Relaxed crystal structures

TcNi2 (Immm), relaxed in r2SCAN:
{"group": "Immm", "cell": {"a": 2.541, "b": 3.662, "c": 7.494}, "sites": [["Tc", "2a", 0, 0, 0], ["Ni", "4i", 0, 0, 0.3335]]}

NiIr2 (Immm), relaxed in r2SCAN:
{"group": "Immm", "cell": {"a": 2.703, "b": 3.687, "c": 7.849}, "sites": [["Ni", "2a", 0, 0, 0], ["Ir", "4i", 0, 0, 0.3348]]}

WNi2 (Immm), relaxed in r2SCAN:
{"group": "Immm", "cell": {"a": 2.634, "b": 3.605, "c": 7.652}, "sites": [["W", "2a", 0, 0, 0], ["Ni", "4i", 0, 0, 0.3308]]}

Ir2Pd (Immm), relaxed in r2SCAN:
{"group": "Immm", "cell": {"a": 2.749, "b": 3.838, "c": 8.161}, "sites": [["Pd", "2a", 0, 0, 0], ["Ir", "4i", 0, 0, 0.3293]]}
